Tetragonal Y2HfIr3 from first principles

The starting structure is a guess, made by putting other elements into another crystal's structure, and relaxing or resizing it with learned potentials.

Structure relaxed by r2SCAN in the program VASP. Also run on that structure: the hybrid HSE06 (VASP). Relaxed separately: PBEsol (Quantum ESPRESSO) and the machine-learned potential PET-MAD-S 1.6.

Computing times, on virtual CPUs of a shared Intel Xeon server
Method | k-points | One run
r2SCAN (VASP) | 11×11×3 | not given
PBEsol (Quantum ESPRESSO) | 11×11×3 | 2.6 min on 6 CPUs
MS0 (VASP) | 11×11×3 | not given
LAK (VASP) | 11×11×3 | not given
HSE06 (VASP) | 12×12×4 | not given
PET-MAD-S 1.6 | n/a | under 1 s on 1 CPU
One run is the wall time to compute the 6-atom cell from scratch, at fixed geometry with those k-points, plus any analysis of its bands, orbitals and charges, which differs between methods. HSE06 (VASP) takes its exact exchange from every second k-point along each axis.

r2SCAN: This metal's shear constants change too much with the k-mesh or smearing to give. HSE06 tends to make a metal's bands too wide and its moments too large, so a GGA is often nearer to measurement. The density of states is a broadened average over interpolated bands, and can be 20% or more from the value at the Fermi level itself.

data_Y2HfIr3
_symmetry_space_group_name_H-M 'P4/mmm'
_symmetry_Int_Tables_number 123
_cell_length_a 3.257
_cell_length_b 3.257
_cell_length_c 10.787
_cell_angle_alpha 90
_cell_angle_beta 90
_cell_angle_gamma 90
loop_
_atom_site_label
_atom_site_fract_x
_atom_site_fract_y
_atom_site_fract_z
Y1 0 0 0.3316
Hf1 0 0 0
Ir1 0.5 0.5 0.5
Ir2 0.5 0.5 0.1448

Formation energy (eV/atom): r2SCAN gives −0.981, PBEsol gives −0.827, PET-MAD-S 1.6 gives −0.959
Volume per atom (Å³): r2SCAN gives 19.07, PBEsol gives 18.61, PET-MAD-S 1.6 gives 19.20
Bulk modulus (GPa): r2SCAN gives 160, PBEsol gives 160, PET-MAD-S 1.6 gives 147
Density of states at E_F (states/eV per atom): r2SCAN gives 0.38, HSE06 gives 0.28, PBEsol gives 0.44
Highest phonon at Γ (cm⁻¹): PET-MAD-S 1.6 gives 205

It has no band gap in r2SCAN. It has none in HSE06 either.

At 0 K, PBEsol in the program VASP finds no imaginary vibration at the zone centre.